Relaxed structures: Sn(100) on LaAlO3(10−14) (rhombohedral perovskite structure)

The metal film is strained to fit the substrate, and the learned potential PET-MAD placed it. DFT then relaxed the substrate's upper half and the film's two nearest planes, with the rest of the film rigid.

The strained film alone (56 Sn atoms), relaxed in r2SCAN+rVV10:
56
Lattice="-3.0925 4.3695 0 -18.5217 -13.1086 0 0 0 32.3431" pbc="T T F"
Sn -18.184 -7.953 17.473
Sn -12.678 -7.346 17.467
Sn -7.383 -3.593 17.48
Sn -4.954 1.399 17.473
Sn -20.829 -9.831 17.87
Sn -10.031 -5.469 17.875
Sn -17.957 -11.076 17.979
Sn -15.334 -9.217 17.989
Sn -15.527 -6.082 17.984
Sn -12.905 -4.226 17.978
Sn -10.233 -2.33 17.992
Sn -4.728 -1.719 17.973
Sn -7.608 -0.475 17.974
Sn -2.107 0.135 17.992
Sn -18.217 -7.983 20.526
Sn -12.642 -7.319 20.52
Sn -7.341 -3.565 20.531
Sn -4.996 1.372 20.526
Sn -17.898 -11.036 20.934
Sn -15.266 -9.174 20.936
Sn -15.592 -6.127 20.936
Sn -9.988 -5.44 20.856
Sn -12.961 -4.266 20.934
Sn -10.294 -2.378 20.932
Sn -4.681 -1.685 20.929
Sn -7.654 -0.508 20.928
Sn -2.042 0.185 20.932
Sn -2.348 3.247 20.855
Sn -18.295 -11.318 23.868
Sn -20.503 -9.602 23.868
Sn -15.649 -9.446 23.868
Sn -17.857 -7.729 23.868
Sn -13.003 -7.573 23.868
Sn -15.211 -5.857 23.868
Sn -10.357 -5.701 23.868
Sn -12.565 -3.984 23.868
Sn -7.711 -3.828 23.868
Sn -9.919 -2.111 23.868
Sn -5.065 -1.955 23.868
Sn -7.273 -0.239 23.868
Sn -2.419 -0.083 23.868
Sn -4.627 1.634 23.868
Sn -17.634 -10.85 26.802
Sn -14.988 -8.978 26.802
Sn -18.518 -8.197 26.802
Sn -12.342 -7.105 26.802
Sn -15.872 -6.325 26.802
Sn -9.696 -5.232 26.802
Sn -13.226 -4.452 26.802
Sn -7.05 -3.36 26.802
Sn -10.58 -2.579 26.802
Sn -4.404 -1.487 26.802
Sn -7.934 -0.707 26.802
Sn -1.758 0.386 26.802
Sn -5.289 1.166 26.802
Sn -2.643 3.039 26.802

The substrate's slab alone (24 Al, 24 La and 72 O atoms), relaxed in r2SCAN+rVV10:
120
Lattice="-3.0925 4.3695 0 -18.5217 -13.1086 0 0 0 32.3431" pbc="T T F"
O -19.473 -11.727 5.5
O -17.54 -7.912 5.5
O -13.299 -7.357 5.5
O -11.366 -3.542 5.5
O -7.125 -2.988 5.5
O -5.192 0.827 5.5
La -18.528 -9.826 6.442
La -15.433 -7.653 6.442
La -12.354 -5.456 6.442
La -9.259 -3.283 6.442
La -6.18 -1.087 6.442
La -3.085 1.086 6.442
O -13.912 -9.794 6.476
O -20.042 -7.679 6.476
O -7.738 -5.425 6.476
O -13.868 -3.309 6.476
O -1.564 -1.055 6.476
O -7.694 1.06 6.476
Al -18.639 -12.923 6.59
Al -12.465 -8.553 6.59
Al -18.391 -6.727 6.59
Al -6.291 -4.184 6.59
Al -12.217 -2.357 6.59
Al -6.043 2.012 6.59
O -16.293 -9.774 7.612
O -14.641 -5.561 7.612
O -10.119 -5.405 7.612
O -8.467 -1.191 7.612
O -3.945 -1.035 7.612
O -2.293 3.178 7.612
O -19.16 -12.089 8.087
O -12.986 -7.72 8.087
O -17.778 -7.495 8.087
O -6.812 -3.35 8.087
O -11.604 -3.126 8.087
O -5.43 1.244 8.087
Al -20.057 -10.909 9.183
La -13.877 -9.821 9.212
O -18.573 -9.735 9.175
Al -16.963 -8.734 9.183
O -15.363 -7.725 9.175
La -20.056 -7.638 9.212
Al -13.883 -6.54 9.183
La -7.704 -5.452 9.212
O -12.399 -5.365 9.175
Al -10.79 -4.365 9.183
O -9.189 -3.355 9.175
La -13.882 -3.268 9.212
Al -7.709 -2.17 9.183
La -1.53 -1.082 9.212
O -6.226 -0.996 9.175
Al -4.616 0.005 9.183
O -3.015 1.014 9.175
La -7.708 1.101 9.212
O -16.232 -9.94 10.459
O -10.058 -5.57 10.459
O -14.777 -5.448 10.459
O -3.884 -1.201 10.459
O -8.604 -1.079 10.459
O -2.43 3.291 10.459
O -19.232 -11.88 10.608
O -17.605 -7.633 10.608
O -13.058 -7.511 10.608
O -11.431 -3.263 10.608
O -6.884 -3.141 10.608
O -5.257 1.106 10.608
Al -18.501 -13.087 11.883
La -18.502 -9.814 11.854
O -13.928 -9.727 11.891
Al -12.327 -8.717 11.883
O -19.984 -7.716 11.891
La -15.413 -7.632 11.854
Al -18.5 -6.542 11.883
La -12.328 -5.445 11.854
O -7.754 -5.357 11.891
Al -6.154 -4.348 11.883
O -13.81 -3.347 11.891
La -9.239 -3.262 11.854
Al -12.326 -2.173 11.883
La -6.154 -1.075 11.854
O -1.58 -0.988 11.891
O -7.636 1.023 11.891
La -3.066 1.108 11.854
Al -6.152 2.197 11.883
O -16.305 -9.731 12.978
O -14.605 -5.587 12.978
O -10.131 -5.362 12.978
O -8.431 -1.217 12.978
O -3.957 -0.992 12.978
O -2.257 3.152 12.978
O -19.172 -12.048 13.454
O -12.998 -7.678 13.454
O -17.743 -7.521 13.454
O -6.824 -3.309 13.454
O -11.569 -3.151 13.454
O -5.395 1.218 13.454
Al -20.167 -10.726 14.474
Al -16.827 -8.899 14.474
Al -13.993 -6.356 14.474
Al -10.653 -4.53 14.474
Al -7.82 -1.987 14.474
Al -4.479 -0.16 14.474
O -18.516 -9.774 14.587
La -13.859 -9.8 14.624
O -15.38 -7.658 14.588
La -20.03 -7.628 14.623
O -12.342 -5.404 14.587
La -7.685 -5.431 14.624
La -13.856 -3.258 14.623
O -9.206 -3.288 14.588
La -1.511 -1.061 14.624
O -6.168 -1.034 14.587
La -7.682 1.111 14.623
O -3.032 1.081 14.588
O -15.993 -10.095 15.565
O -21.017 -9.542 15.565
O -9.819 -5.725 15.565
O -14.844 -5.172 15.565
O -3.645 -1.356 15.565
O -8.67 -0.803 15.565

The strained film alone (56 Sn atoms), relaxed in r2SCAN+rVV10:
56
Lattice="-3.0925 4.3695 0 -18.5217 -13.1086 0 0 0 32.3431" pbc="T T F"
Sn -17.502 -11.684 17.654
Sn -20.334 -10.409 17.657
Sn -14.856 -9.812 17.654
Sn -17.688 -8.536 17.657
Sn -12.21 -7.939 17.654
Sn -15.042 -6.663 17.657
Sn -9.565 -6.066 17.654
Sn -12.396 -4.791 17.657
Sn -6.919 -4.194 17.654
Sn -9.75 -2.918 17.657
Sn -4.273 -2.321 17.654
Sn -7.104 -1.045 17.657
Sn -1.627 -0.448 17.654
Sn -4.458 0.827 17.657
Sn -17.418 -11.627 20.655
Sn -14.772 -9.754 20.655
Sn -17.765 -8.594 20.658
Sn -12.126 -7.882 20.655
Sn -15.12 -6.721 20.658
Sn -9.48 -6.009 20.655
Sn -12.474 -4.849 20.658
Sn -6.834 -4.136 20.655
Sn -9.828 -2.976 20.658
Sn -4.188 -2.264 20.655
Sn -7.182 -1.103 20.658
Sn -1.542 -0.391 20.655
Sn -4.536 0.769 20.658
Sn -1.89 2.642 20.658
Sn -17.81 -11.906 23.662
Sn -20.018 -10.189 23.662
Sn -15.164 -10.033 23.662
Sn -17.372 -8.316 23.662
Sn -12.518 -8.16 23.662
Sn -14.726 -6.444 23.662
Sn -9.872 -6.288 23.662
Sn -12.08 -4.571 23.662
Sn -7.226 -4.415 23.662
Sn -9.434 -2.698 23.662
Sn -4.58 -2.542 23.662
Sn -6.788 -0.826 23.662
Sn -1.934 -0.67 23.662
Sn -4.142 1.047 23.662
Sn -17.149 -11.438 26.595
Sn -14.503 -9.565 26.595
Sn -18.034 -8.785 26.595
Sn -11.857 -7.692 26.595
Sn -15.388 -6.912 26.595
Sn -9.211 -5.82 26.595
Sn -12.742 -5.039 26.595
Sn -6.565 -3.947 26.595
Sn -10.096 -3.167 26.595
Sn -3.919 -2.074 26.595
Sn -7.45 -1.294 26.595
Sn -1.273 -0.202 26.595
Sn -4.804 0.579 26.595
Sn -2.158 2.451 26.595
